Relaxed point defects in Cd3Te2Se (Cc)

Each is one defect in a periodic cell, named by the atoms that it adds and removes. Nearby atoms may have rearranged, and its site needn't be the most stable one. Unless it was free, the lattice is the bulk crystal's, which may come from another functional.

One Cd vacancy (Cd29Se10Te20), relaxed in r2SCAN+rVV10:
59
Lattice="10.3988 0 -7.3531 10.3988 13.5311 -7.3531 9.12 -6.7655 7.3646" pbc="T T T"
Se 19.52 12.434 -13.713
Cd 15.586 10.028 -10.994
Cd 23.444 10.122 -10.905
Te 18.245 10.103 -10.069
Se 14.37 7.848 -10.029
Se 22.206 7.996 -9.957
Te 14.385 12.392 -10.034
Cd 14.285 7.761 -7.323
Cd 22.135 7.857 -7.296
Cd 18.161 10.266 -7.252
Cd 14.343 3.625 -7.154
Cd 10.439 5.479 -7.192
Cd 18.513 5.587 -7.241
Cd 26.145 5.648 -7.238
Cd 10.356 10.238 -7.168
Te 16.976 7.825 -6.451
Te 13.003 1.212 -6.438
Te 17.019 3.317 -6.401
Te 13.061 10.126 -6.366
Se 12.975 5.704 -6.294
Te 9.141 7.857 -6.297
Te 24.776 7.927 -6.333
Se 20.915 5.774 -6.179
Te 9.148 3.328 -6.034
Cd 13.356 0.727 -3.761
Cd 8.938 -0.98 -3.694
Cd 16.999 -1.026 -3.673
Cd 16.904 3.281 -3.61
Cd 12.862 5.784 -3.6
Cd 17.005 7.836 -3.623
Cd 5.518 1.091 -3.532
Cd 20.956 1.183 -3.547
Cd 20.826 5.769 -3.523
Cd 9.309 7.798 -3.458
Te 15.715 -3.344 -2.702
Te 11.644 -1.118 -2.672
Se 15.682 1.094 -2.656
Se 7.974 1.227 -2.733
Te 11.013 3.794 -2.701
Te 8.564 5.162 -2.663
Te 15.547 5.584 -2.707
Te 19.609 -1.121 -2.642
Te 3.969 3.348 -2.634
Te 19.538 3.429 -2.621
Se 19.487 7.869 -2.63
Cd 7.806 0.947 -0.154
Cd 19.357 -5.62 0.044
Cd 15.643 1.053 0.043
Cd 15.8 -3.334 0.118
Cd 4.052 -1.101 0.122
Cd 11.848 -1.069 0.139
Cd 11.588 3.621 0.077
Se 14.397 -1.137 0.92
Te 14.277 3.355 0.905
Te 10.435 -3.362 1.017
Se 6.548 -1.092 1.017
Te 10.428 1.196 0.996
Cd 13.818 -1.097 3.444
Cd 10.389 -3.53 3.83
